Relaxed structures from a DFT study of one HCl molecule in organosilicate glass (SiCOH) with two methyl groups to three Si (modelled as Si27C18O45H54)

They can include metastable forms, forms that only their symmetry keeps from distorting, and reference structures, such as a clean host or a free molecule. Many lattices were held, and may come from another functional. Learned potentials proposed many of the starting structures, and made any amorphous part.

A cell of the film with one added HCl (18 C, 1 Cl, 55 H, 45 O and 27 Si atoms), relaxed in r2SCAN+rVV10:
146
Lattice="12.0639 -0.3809 0.3076 -0.384 12.4813 -0.1706 0.303 -0.1637 11.7878" pbc="T T T"
O 5.395 1.709 0.122
H 4.889 11.13 0.071
H 10.911 2.476 0.241
H 6.616 10.762 0.246
Si 6.653 0.701 0.272
Si 3.911 2.347 0.324
C 11.896 2.95 0.283
H 0.496 2.657 0.529
C 5.82 11.457 0.541
Si 7.463 5.107 0.661
O 8.931 8.987 0.663
O 11.571 11.809 0.684
O 2.897 1.171 0.816
O 2.27 7.997 0.83
O 0.272 9.7 0.871
O 1.26 5.56 0.951
O 8.385 3.829 1.109
Si 11.812 4.607 1.075
O 8.137 6.507 1.079
O 7.71 1.256 1.371
O 6.08 4.968 1.484
Si 0.064 11.171 1.513
O 3.979 3.386 1.571
H 5.705 11.358 1.625
O 3.734 6.018 1.668
Si 2.243 6.619 1.667
Si 8.603 7.877 1.816
Si 8.289 2.554 2.106
Si 4.627 4.753 2.11
O 1.494 11.708 2.056
Si 2.586 0.688 2.348
H 10.928 7.309 2.314
O 11.126 4.554 2.549
O 9.789 2.277 2.685
O 7.347 8.502 2.666
C 10.045 7.572 2.9
H 4.881 1.299 3.034
O 1.524 1.727 3.02
O 11.076 10.733 3.032
H 4.18 12.052 3.135
O 1.754 6.871 3.185
C 4.128 0.572 3.356
O 7.347 2.888 3.391
H 10.288 8.471 3.467
Si 10.544 3.446 3.561
H 9.855 6.757 3.604
O 4.691 4.623 3.727
H 8.943 -0.023 4.059
O 5.848 6.9 4.127
Si 6.727 8.258 4.133
H 8.315 10.722 4.097
O 3.118 8.86 4.299
H 3.916 0.791 4.406
Si 0.653 1.935 4.383
O 11.712 2.809 4.453
O 9.397 4.109 4.516
Si 1.91 7.784 4.498
O 5.712 9.464 4.538
Si 10.644 11.33 4.486
C 8.829 11.596 4.509
Si 7.888 3.519 4.805
Si 5.533 5.476 4.813
O 0.516 8.538 4.753
O 11.835 0.225 4.965
O 6.91 4.741 5.213
O 7.934 8.117 5.185
Si 4.278 9.404 5.32
H 2.913 11.419 5.501
H 8.459 11.756 5.526
H 2.397 3.146 5.607
O 11.105 10.271 5.622
C 1.72 2.315 5.834
O 2.295 6.864 5.794
H 4.607 11.798 5.857
H 7.111 1.517 5.973
C 3.818 11.055 5.997
H 2.323 1.453 6.137
C 7.902 2.255 6.131
H 8.856 1.723 6.179
O 4.655 5.675 6.154
Si 11.599 8.832 6.167
O 10.309 7.852 6.336
O 4.379 8.292 6.528
Si 8.715 8.023 6.603
H 1.102 2.607 6.692
Si 3.651 6.834 6.715
H 7.709 2.725 7.099
H 3.614 10.985 7.07
H 8.459 5.671 7.237
O 8.494 9.454 7.343
H 1.247 10.173 7.306
C 0.443 9.441 7.445
C 8.117 6.63 7.636
H 7.024 6.596 7.69
H 0.896 8.506 7.789
H 5.778 10.83 7.84
H 11.969 6.077 8.239
Cl 5.466 1.172 8.457
C 3.311 6.484 8.481
H 0.251 -0.029 8.563
H 10.708 1.728 8.584
H 9.067 2.386 8.558
H 2.965 5.454 8.607
H 8.512 6.743 8.65
H 5.689 9.246 8.617
H 11.856 9.427 8.552
C 6.126 10.247 8.695
Si 7.955 10.154 8.693
O 8.65 11.637 8.722
H 10.892 4.87 8.942
H 0.569 5.152 8.927
H 2.56 7.153 8.911
C 11.793 5.466 9.13
H 4.233 6.592 9.064
C 9.817 1.914 9.193
H 6.412 0.985 9.338
H 1.264 12.147 9.442
C 0.657 0.127 9.57
H 5.737 10.722 9.6
H 0.79 1.202 9.725
H 2.138 10.159 9.745
H 3.175 2.361 9.878
Si 9.189 0.37 9.963
H 10.086 2.623 9.983
O 8.43 9.289 9.994
H 4.414 3.595 10.116
H 8.442 4.886 10.096
H 6.855 5.641 10.272
H 7.017 3.875 10.382
O 10.262 7.437 10.441
H 3.597 9.407 10.397
O 7.695 0.631 10.592
C 3.605 3.049 10.611
C 7.492 4.83 10.636
H 0.517 3.257 10.741
Si 11.558 6.473 10.653
O 0.786 7.784 10.672
C 2.657 9.897 10.672
O 10.867 9.986 10.69
H 2.841 3.772 10.917
Si 9.699 8.882 10.908
Si 11.208 11.552 10.997
O 10.183 -0.099 11.167
H 2.896 10.822 11.208
Si 1.621 8.754 11.678
O 11.285 5.493 11.929

A cell of the film with one added HCl (18 C, 1 Cl, 55 H, 45 O and 27 Si atoms), relaxed in r2SCAN+rVV10:
146
Lattice="12.0639 -0.3809 0.3076 -0.384 12.4813 -0.1706 0.303 -0.1637 11.7878" pbc="T T T"
H 4.908 11.105 0.025
O 5.428 1.702 0.154
Si 6.678 0.676 0.279
H 10.898 2.474 0.253
C 11.879 2.954 0.273
H 6.613 10.739 0.348
Si 3.931 2.291 0.357
H 0.492 2.67 0.516
Si 7.454 5.08 0.642
O 8.88 8.973 0.64
C 5.8 11.445 0.557
O 11.687 11.805 0.659
O 2.301 7.97 0.786
O 2.947 1.103 0.875
O 1.257 5.554 0.934
O 0.316 9.683 0.865
O 8.366 3.795 1.091
Si 11.804 4.615 1.054
O 8.124 6.478 1.078
O 7.71 1.214 1.419
O 6.064 4.943 1.454
Si 0.11 11.155 1.507
O 3.958 3.366 1.578
Si 2.242 6.61 1.65
H 5.593 11.38 1.63
O 3.727 6 1.698
Si 8.576 7.862 1.798
Si 8.284 2.534 2.11
Si 4.623 4.726 2.106
O 1.523 11.665 2.121
H 10.909 7.325 2.304
Si 2.611 0.649 2.409
O 11.112 4.572 2.526
O 9.791 2.282 2.683
O 7.315 8.475 2.655
C 10.02 7.58 2.884
O 1.529 1.69 3.047
O 11.067 10.725 2.975
H 4.899 1.271 3.092
O 1.729 6.896 3.155
H 4.186 12.044 3.273
C 4.137 0.568 3.445
O 7.353 2.89 3.399
Si 10.545 3.461 3.543
H 10.251 8.482 3.451
H 9.836 6.765 3.59
O 4.726 4.597 3.723
H 8.303 10.675 3.923
H 8.898 -0.059 3.996
Si 6.722 8.259 4.135
O 5.88 6.874 4.173
O 3.08 8.863 4.328
Si 0.611 1.915 4.374
O 11.727 2.829 4.418
Si 10.601 11.313 4.423
C 8.78 11.532 4.406
H 3.921 0.843 4.481
O 9.404 4.121 4.509
Si 1.884 7.768 4.493
O 5.677 9.443 4.526
Si 7.917 3.487 4.816
Si 5.565 5.437 4.813
O 0.485 8.493 4.78
O 11.738 0.234 4.909
O 7.935 8.176 5.184
O 6.915 4.684 5.263
Si 4.261 9.381 5.335
H 8.371 11.627 5.416
O 11.088 10.265 5.56
H 2.911 11.4 5.592
H 2.304 3.092 5.684
O 2.3 6.811 5.756
H 7.242 1.421 5.928
C 1.617 2.261 5.871
H 4.612 11.764 5.912
H 8.988 1.688 6.1
C 8.01 2.18 6.103
C 3.825 11.02 6.06
H 2.213 1.4 6.189
O 4.653 5.613 6.156
Si 11.574 8.847 6.162
O 10.28 7.883 6.375
O 4.379 8.239 6.52
Si 8.688 8.099 6.619
H 0.967 2.543 6.707
Si 3.635 6.791 6.699
H 4.726 3.954 6.967
H 7.825 2.602 7.093
H 3.645 10.925 7.135
H 8.249 5.762 7.231
O 8.484 9.552 7.323
H 1.206 10.257 7.279
Cl 4.865 2.721 7.361
C 0.426 9.502 7.428
C 8.036 6.742 7.667
H 6.95 6.821 7.798
H 0.908 8.583 7.776
H 5.919 11.238 7.916
H 11.969 6.103 8.219
H 5.669 9.565 8.44
C 3.286 6.422 8.459
H 11.835 9.474 8.538
H 0.221 0.016 8.55
H 9.149 2.41 8.565
H 2.932 5.392 8.577
H 8.504 6.793 8.654
Si 8.006 10.269 8.69
C 6.184 10.501 8.681
H 10.82 1.887 8.819
O 8.793 11.701 8.751
H 10.854 4.922 8.903
H 0.523 5.15 8.901
H 2.535 7.09 8.89
H 4.205 6.523 9.047
C 11.77 5.49 9.103
C 9.844 2.005 9.301
H 1.26 12.053 9.339
C 0.689 0.102 9.538
H 5.812 10.869 9.639
H 0.906 1.159 9.725
H 2.177 10.136 9.714
H 3.327 2.2 9.849
Si 9.248 0.424 10.021
O 8.437 9.335 9.962
H 9.951 2.741 10.105
H 8.442 4.937 10.079
H 4.385 3.57 10.182
H 7.065 3.855 10.339
H 6.823 5.616 10.267
O 10.259 7.465 10.426
H 3.634 9.396 10.39
O 7.758 0.595 10.641
C 3.615 2.925 10.616
C 7.495 4.825 10.615
Si 11.55 6.492 10.632
O 0.792 7.79 10.643
C 2.688 9.883 10.648
H 0.478 3.249 10.722
O 10.864 10.003 10.722
H 2.748 3.546 10.859
Si 9.685 8.906 10.898
Si 11.259 11.563 11.001
O 10.267 -0.042 11.214
H 2.915 10.812 11.182
Si 1.646 8.741 11.652
O 11.287 5.51 11.908

A cell of the film with one added HCl (18 C, 1 Cl, 55 H, 45 O and 27 Si atoms), relaxed in r2SCAN+rVV10:
146
Lattice="12.0639 -0.3809 0.3076 -0.384 12.4813 -0.1706 0.303 -0.1637 11.7878" pbc="T T T"
Si 1.252 8.833 0.039
Si 3.984 2.485 0.202
O 10.762 5.658 0.217
H 6.332 10.912 0.207
C 11.608 2.949 0.314
H 0.142 2.611 0.579
Si 7.366 5.38 0.714
O 3.107 1.242 0.77
O 8.989 8.996 0.846
H 4.793 11.556 0.797
O 7.967 3.86 0.88
O 0.266 9.776 0.927
O 11.404 11.848 0.863
O 7.234 1.303 1.131
O 2.051 7.861 1.065
Si 11.468 4.561 1.187
O 0.892 5.481 1.227
O 8.349 6.472 1.363
O 4.499 3.325 1.5
O 5.996 5.485 1.573
O 3.43 5.72 1.622
Si 0.1 11.237 1.594
Si 2.018 6.448 1.835
Si 7.878 2.573 1.858
O 1.575 11.815 1.934
Si 8.763 7.889 2.025
Si 4.654 4.811 2.123
Si 2.712 0.761 2.28
O 9.36 2.162 2.398
H 11.108 7.354 2.403
O 10.659 4.42 2.606
O 1.681 1.867 2.894
O 7.505 8.455 2.903
C 10.265 7.635 3.04
H 4.341 12.127 3.032
H 4.879 1.417 3.224
O 6.998 2.948 3.172
O 11.311 10.76 3.261
C 4.184 0.583 3.369
Si 10.18 3.117 3.443
O 1.738 6.679 3.409
H 10.551 8.539 3.575
O 4.666 4.755 3.743
H 10.115 6.828 3.763
O 11.427 2.344 4.065
H 9.432 0.127 4.194
Si 0.756 2.042 4.226
O 3.392 8.543 4.344
H 3.863 0.595 4.415
Si 6.956 8.19 4.391
O 6.222 6.755 4.471
O 9.122 3.486 4.632
Si 2.043 7.675 4.632
Si 7.525 3.094 4.719
Si 11.056 11.419 4.73
O 0.415 0.562 4.816
O 5.876 9.334 4.795
H 8.645 11.081 4.828
Si 5.565 5.367 4.948
O 0.821 8.691 4.85
C 9.311 11.951 4.858
H 7.355 0.667 5.021
H 1.835 4.068 5.079
O 6.731 4.34 5.377
O 8.204 8.247 5.4
Si 4.39 9.235 5.449
C 1.593 3.081 5.487
C 7.123 1.547 5.624
H 2.839 11.141 5.553
H 4.522 11.677 5.71
H 6.045 1.555 5.816
H 2.528 2.623 5.828
O 11.377 10.321 5.871
H 9.517 -0.003 5.97
O 2.291 6.804 5.99
C 3.811 10.898 5.997
O 4.634 5.592 6.245
Si 11.876 8.847 6.315
H 0.949 3.23 6.361
O 10.638 7.795 6.355
H 7.621 1.453 6.592
Si 9.059 7.867 6.725
O 4.406 8.191 6.722
H 8.768 5.442 6.756
Si 3.667 6.735 6.882
H 3.708 10.925 7.086
H 6.354 10.489 7.223
C 8.517 6.266 7.43
H 7.438 6.229 7.616
C 0.648 9.358 7.641
H 1.438 10.116 7.596
O 8.914 9.11 7.75
H 1.101 8.411 7.945
H 9.283 2.124 8.071
H 11.861 6.113 8.348
C 6.376 10.29 8.301
Cl 5.856 3.101 8.381
H 9.027 6.106 8.382
H -0.061 9.659 8.42
H 10.944 1.636 8.462
H 5.765 9.403 8.489
C 3.342 6.343 8.638
H 2.954 5.324 8.726
O 8.881 11.535 8.693
H 0.526 -0.094 8.762
Si 8.136 10.082 8.769
H 5.922 11.151 8.798
C 9.953 1.832 8.886
H 10.87 4.826 9.036
H 0.54 5.249 9.057
H 2.624 7.027 9.1
C 11.714 5.494 9.238
H 4.278 6.389 9.207
H 5.845 2.447 9.505
H 10.037 2.686 9.567
C 0.83 0.053 9.805
Si 9.309 0.379 9.807
H 1.384 11.996 9.795
H 2.297 9.934 9.871
H 1.03 1.118 9.962
H 2.986 2.832 9.965
H 8.252 5.231 10.136
O 7.797 0.69 10.322
H 6.53 4.953 10.341
O 8.315 9.429 10.263
H 4.003 4.19 10.458
H 7.194 6.592 10.527
O 10.159 7.504 10.518
H 3.648 9.07 10.619
C 7.379 5.53 10.721
H 0.329 3.312 10.821
C 3.358 3.39 10.831
Si 11.412 6.487 10.758
O 0.661 7.745 10.834
C 2.745 9.653 10.828
O 10.81 10.037 10.798
H 5.278 10.965 10.882
O 10.245 0.034 11.105
Si 9.643 8.944 11.066
Si 11.197 11.592 11.107
O 5.587 1.683 11.211
H 2.517 3.854 11.351
H 3.044 10.563 11.355
Si 6.784 0.615 11.584
C 5.791 11.4 11.741
H 10.933 2.333 11.931

A cell of the film with one added HCl (18 C, 1 Cl, 55 H, 45 O and 27 Si atoms), relaxed in r2SCAN+rVV10:
146
Lattice="12.0639 -0.3809 0.3076 -0.384 12.4813 -0.1706 0.303 -0.1637 11.7878" pbc="T T T"
H 10.939 2.458 0.249
H 4.959 11.057 0.209
Si 6.749 0.622 0.316
O 5.487 1.64 0.316
Si 3.972 2.21 0.255
C 11.912 2.947 0.337
H 4.74 7.233 0.347
H 6.684 10.671 0.282
H 0.5 2.662 0.607
Si 7.533 5.037 0.623
O 8.879 8.934 0.57
C 5.921 11.384 0.614
O 11.619 11.796 0.589
O 2.935 1.087 0.811
O 2.236 8.035 0.866
O 0.216 9.693 0.877
O 1.234 5.579 0.987
Si 11.791 4.606 1.121
O 8.128 6.445 1.121
O 8.41 3.784 1.206
O 3.853 3.448 1.305
O 6.048 4.893 1.261
O 7.846 1.166 1.388
O 3.76 6.07 1.517
Si 0.026 11.185 1.476
Si 2.242 6.635 1.658
H 5.872 11.295 1.704
Si 8.56 7.871 1.766
Si 4.601 4.732 1.908
O 1.449 11.69 2.069
Si 8.353 2.471 2.151
Si 2.591 0.645 2.346
H 10.89 7.357 2.301
O 11.103 4.562 2.597
O 7.3 8.528 2.588
O 9.86 2.235 2.731
C 9.998 7.625 2.871
O 1.562 1.728 3.004
O 10.987 10.821 2.953
H 4.235 12.027 3.045
H 4.837 1.304 3.117
O 1.869 6.829 3.212
C 4.123 0.51 3.362
O 7.394 2.746 3.441
H 10.225 8.543 3.414
O 4.682 4.582 3.523
Si 10.569 3.424 3.611
H 9.812 6.828 3.595
O 5.707 6.932 3.94
Si 6.628 8.266 4.026
H 8.921 0.024 4.136
H 8.278 10.781 4.254
H 3.892 0.61 4.426
Si 0.703 1.933 4.377
O 3.007 8.924 4.376
O 5.626 9.479 4.447
O 11.78 2.828 4.476
Si 1.875 7.761 4.523
Si 10.644 11.361 4.454
O 9.406 4.015 4.594
Si 5.485 5.481 4.611
C 8.838 11.659 4.591
O 0.417 8.399 4.717
Si 7.851 3.529 4.806
O 11.873 0.228 4.952
O 6.917 4.841 4.969
O 7.79 8.062 5.119
Si 4.251 9.396 5.329
O 11.141 10.247 5.519
H 2.466 3.113 5.607
H 2.961 11.442 5.636
H 8.553 11.855 5.629
C 1.782 2.286 5.827
O 2.272 6.859 5.824
O 4.618 5.615 5.969
H 4.669 11.741 6.01
H 2.376 1.415 6.119
Si 11.526 8.788 6.098
C 3.853 11.02 6.109
H 6.638 1.957 6.198
C 7.613 2.452 6.274
O 10.177 7.898 6.264
H 8.38 1.678 6.359
Si 8.581 8.037 6.535
O 4.429 8.223 6.471
H 1.169 2.574 6.688
Si 3.683 6.769 6.652
H 7.608 3.05 7.19
H 8.342 5.686 7.161
O 8.309 9.48 7.24
H 1.191 10.091 7.238
H 3.64 10.886 7.174
C 0.367 9.382 7.38
C 8.032 6.642 7.594
H 6.943 6.623 7.711
H 0.794 8.441 7.74
H 0.018 6.37 7.973
H 5.752 11.164 8.126
C 3.424 6.362 8.418
H 10.653 1.67 8.484
H 3.053 5.337 8.521
H 5.562 9.442 8.501
H 11.786 9.399 8.478
H 9.04 2.39 8.56
H 8.485 6.734 8.585
Si 7.906 10.165 8.649
O 8.656 11.618 8.679
H 12.278 -0.448 8.777
C 6.086 10.36 8.788
H 10.97 4.794 8.948
H 2.704 7.035 8.894
H 0.63 5.084 9.022
H 4.366 6.436 8.972
C 9.806 1.883 9.146
C 11.859 5.394 9.171
H 1.253 12.078 9.303
C 0.652 0.071 9.465
H 0.803 1.144 9.627
H 3.831 1.704 9.651
H 2.074 10.149 9.745
H 5.79 10.62 9.807
Si 9.177 0.347 9.935
H 10.148 2.576 9.923
O 8.45 9.231 9.872
H 4.582 3.28 9.952
H 8.758 4.818 10.138
H 7.1 5.436 10.136
C 3.847 2.561 10.331
H 2.862 3.037 10.305
H 7.404 3.692 10.334
O 10.271 7.387 10.39
H 3.545 9.416 10.405
O 7.721 0.576 10.621
C 7.767 4.697 10.586
O 10.862 9.942 10.646
Si 11.563 6.432 10.663
O 0.779 7.756 10.694
C 2.603 9.906 10.672
H 0.573 3.266 10.811
Si 9.689 8.836 10.83
Si 11.222 11.512 10.919
O 10.215 -0.124 11.106
H 2.837 10.84 11.195
Cl 5.745 7.738 11.268
Si 1.58 8.763 11.687
O 11.264 5.479 11.957

A cell of the film with one added HCl (18 C, 1 Cl, 55 H, 45 O and 27 Si atoms), relaxed in r2SCAN+rVV10:
146
Lattice="12.0639 -0.3809 0.3076 -0.384 12.4813 -0.1706 0.303 -0.1637 11.7878" pbc="T T T"
H 10.933 2.471 0.244
H 4.965 11.056 0.232
Si 6.751 0.625 0.313
O 5.489 1.643 0.313
Si 3.973 2.212 0.255
C 11.911 2.951 0.339
H 6.692 10.678 0.304
H 4.746 7.244 0.359
H 0.489 2.658 0.611
Si 7.535 5.043 0.62
O 8.885 8.941 0.573
C 5.928 11.392 0.63
O 11.619 11.796 0.579
O 2.938 1.088 0.813
O 2.237 8.036 0.865
O 0.216 9.693 0.871
O 1.243 5.578 0.992
Si 11.798 4.608 1.127
O 8.125 6.456 1.112
O 8.421 3.797 1.202
O 3.856 3.45 1.305
O 6.054 4.892 1.265
O 7.856 1.179 1.371
O 3.767 6.074 1.513
Si 0.023 11.187 1.468
Si 2.249 6.638 1.659
H 5.882 11.316 1.721
Si 8.56 7.875 1.766
Si 4.604 4.734 1.907
Si 8.36 2.48 2.143
O 1.445 11.692 2.065
Si 2.59 0.644 2.347
H 10.889 7.361 2.304
O 11.111 4.564 2.604
O 7.3 8.531 2.59
O 9.864 2.238 2.728
C 9.995 7.624 2.873
O 10.981 10.824 2.942
O 1.563 1.728 3.007
H 4.837 1.295 3.12
H 4.228 12.019 3.053
O 1.883 6.835 3.213
C 4.12 0.504 3.366
O 7.398 2.752 3.431
H 10.219 8.54 3.422
O 4.679 4.586 3.523
Si 10.572 3.423 3.613
H 9.807 6.824 3.593
O 5.697 6.94 3.937
Si 6.627 8.268 4.027
H 8.92 0.039 4.146
H 8.27 10.792 4.229
H 3.886 0.609 4.428
Si 0.702 1.929 4.379
O 3.009 8.933 4.387
Si 10.639 11.36 4.444
O 11.78 2.824 4.481
Si 1.882 7.765 4.527
O 5.631 9.485 4.453
O 9.407 4.013 4.596
Si 5.484 5.487 4.607
C 8.834 11.66 4.585
O 0.42 8.397 4.717
Si 7.848 3.534 4.798
O 11.871 0.223 4.947
O 6.922 4.853 4.951
O 7.789 8.05 5.117
Si 4.258 9.401 5.337
O 11.134 10.241 5.506
H 2.454 3.113 5.618
H 2.968 11.445 5.649
H 8.548 11.837 5.626
C 1.777 2.279 5.832
O 2.28 6.862 5.827
O 4.626 5.616 5.971
H 4.676 11.745 6.021
H 2.379 1.411 6.119
Si 11.524 8.787 6.093
C 3.861 11.023 6.121
H 6.603 1.996 6.201
H 8.338 1.67 6.349
C 7.592 2.464 6.267
O 10.177 7.896 6.265
Si 8.579 8.023 6.533
O 4.437 8.224 6.475
H 1.162 2.556 6.696
Si 3.691 6.771 6.655
H 8.37 5.666 7.142
H 7.609 3.066 7.181
O 8.29 9.459 7.245
H 1.19 10.1 7.228
H 3.65 10.887 7.186
C 0.366 9.39 7.374
C 8.048 6.615 7.583
H 6.96 6.58 7.705
H 0.796 8.45 7.735
H 0.009 6.368 7.975
H 5.744 11.156 8.143
C 3.428 6.364 8.42
H 10.651 1.665 8.483
H 9.032 2.374 8.54
H 3.072 5.334 8.523
H 5.551 9.435 8.525
H 11.787 9.407 8.472
H 8.504 6.705 8.573
Si 7.897 10.15 8.653
O 8.65 11.602 8.676
H 12.274 -0.445 8.769
C 6.079 10.352 8.805
H 2.694 7.027 8.889
H 10.976 4.783 8.958
H 0.639 5.089 9.022
H 4.364 6.456 8.981
C 9.796 1.874 9.135
C 11.861 5.391 9.176
H 1.248 12.074 9.292
C 0.649 0.07 9.456
H 0.803 1.142 9.62
H 3.823 1.707 9.651
H 2.08 10.154 9.744
H 5.793 10.617 9.825
Si 9.17 0.337 9.927
H 10.124 2.57 9.914
O 8.446 9.217 9.875
H 4.577 3.282 9.952
H 8.753 4.826 10.134
H 7.092 5.433 10.134
C 3.843 2.564 10.333
H 2.859 3.042 10.312
H 7.408 3.691 10.333
O 10.274 7.384 10.397
H 3.549 9.416 10.403
O 7.713 0.565 10.613
C 7.764 4.698 10.583
O 10.861 9.941 10.639
Si 11.567 6.431 10.667
O 0.786 7.756 10.688
C 2.608 9.908 10.671
H 0.578 3.268 10.815
Si 9.69 8.833 10.831
Si 11.219 11.511 10.91
O 10.211 -0.126 11.098
H 2.845 10.84 11.196
Cl 5.747 7.747 11.277
Si 1.583 8.765 11.684
O 11.272 5.484 11.965

A cell of the film (18 C, 54 H, 45 O and 27 Si atoms), relaxed in r2SCAN+rVV10:
144
Lattice="12.0639 -0.3809 0.3076 -0.384 12.4813 -0.1706 0.303 -0.1637 11.7878" pbc="T T T"
H 4.934 11.094 0.229
Si 6.737 0.646 0.327
O 5.471 1.656 0.283
Si 3.963 2.247 0.296
H 10.921 2.491 0.272
C 11.896 2.982 0.334
H 6.661 10.692 0.291
H 0.5 2.698 0.587
O 8.878 8.965 0.607
C 5.903 11.407 0.63
O 11.631 11.811 0.632
Si 7.494 5.07 0.652
O 2.932 1.104 0.825
O 2.264 8.036 0.847
O 0.245 9.706 0.892
O 1.234 5.605 0.985
Si 11.792 4.64 1.122
O 8.099 6.487 1.119
O 8.408 3.811 1.163
O 7.813 1.205 1.411
O 3.882 3.428 1.409
O 6.054 4.898 1.363
Si 0.049 11.191 1.506
O 3.742 6.048 1.605
Si 2.252 6.65 1.668
H 5.858 11.318 1.72
Si 8.557 7.891 1.795
Si 4.597 4.741 1.996
Si 8.338 2.521 2.145
O 1.471 11.703 2.097
H 10.886 7.363 2.325
Si 2.594 0.669 2.365
O 11.102 4.595 2.598
O 7.296 8.541 2.621
O 9.841 2.279 2.732
C 9.993 7.628 2.895
O 1.55 1.742 3.014
O 11.016 10.808 2.988
H 4.846 1.337 3.113
H 4.23 12.065 3.1
O 1.819 6.89 3.204
C 4.127 0.556 3.384
O 7.385 2.832 3.429
H 10.22 8.543 3.445
Si 10.563 3.461 3.611
O 4.686 4.594 3.615
H 9.805 6.828 3.616
O 5.726 6.947 4.011
H 8.922 0.031 4.102
Si 6.639 8.286 4.069
H 8.284 10.784 4.192
H 3.896 0.696 4.443
Si 0.687 1.957 4.381
O 3.023 8.949 4.374
O 11.77 2.855 4.474
Si 1.873 7.804 4.523
O 5.639 9.503 4.483
Si 10.637 11.378 4.469
O 9.407 4.064 4.596
C 8.827 11.661 4.558
Si 5.491 5.502 4.689
O 0.431 8.472 4.743
Si 7.859 3.559 4.818
O 11.848 0.259 4.956
O 6.918 4.854 5.06
O 7.816 8.101 5.149
Si 4.25 9.433 5.342
H 2.462 3.124 5.605
O 11.122 10.292 5.568
H 2.948 11.475 5.628
H 8.507 11.844 5.588
C 1.762 2.312 5.833
O 2.273 6.891 5.818
O 4.623 5.659 6.044
H 4.655 11.789 5.988
H 2.341 1.435 6.142
H 6.716 1.877 6.143
Si 11.536 8.836 6.134
C 3.845 11.064 6.102
C 7.663 2.419 6.245
H 8.468 1.683 6.312
O 10.201 7.925 6.302
O 4.407 8.274 6.502
Si 8.604 8.065 6.566
H 1.15 2.623 6.686
Si 3.664 6.82 6.68
H 7.619 2.985 7.18
H 8.379 5.71 7.176
H 3.639 10.944 7.17
O 8.334 9.502 7.282
H 1.204 10.141 7.269
C 0.383 9.429 7.413
C 8.058 6.66 7.613
H 6.968 6.627 7.722
H 0.814 8.486 7.764
H 5.785 11.203 8.094
H 12.027 6.03 8.279
H 0.233 -0.02 8.516
H 9.081 2.376 8.524
C 3.379 6.441 8.45
H 11.806 9.438 8.517
H 5.581 9.498 8.521
H 3.022 5.413 8.572
H 8.506 6.751 8.606
H 10.739 1.772 8.659
Si 7.926 10.205 8.68
O 8.696 11.649 8.712
C 6.105 10.421 8.789
H 2.646 7.113 8.907
H 10.939 4.828 8.973
H 0.607 5.129 9.009
H 4.317 6.534 9.01
C 9.806 1.936 9.209
C 11.829 5.435 9.176
H 1.262 12.067 9.339
C 0.677 0.091 9.512
H 0.862 1.155 9.691
H 3.742 1.859 9.692
H 2.121 10.148 9.74
H 5.796 10.72 9.793
O 8.437 9.274 9.92
Si 9.197 0.378 9.972
H 10.005 2.663 10.004
H 4.54 3.401 10.039
H 8.606 4.928 10.123
H 6.962 5.565 10.226
H 7.246 3.812 10.33
C 3.8 2.683 10.41
H 2.828 3.184 10.44
O 10.261 7.428 10.414
H 3.58 9.432 10.433
O 7.732 0.581 10.643
C 7.638 4.796 10.614
Si 11.555 6.47 10.673
O 0.777 7.79 10.692
C 2.63 9.917 10.681
O 10.86 9.977 10.682
H 0.528 3.299 10.796
Si 9.685 8.874 10.866
Si 11.235 11.542 10.96
O 10.235 -0.081 11.147
H 2.85 10.857 11.198
Si 1.6 8.774 11.693
O 11.259 5.518 11.967
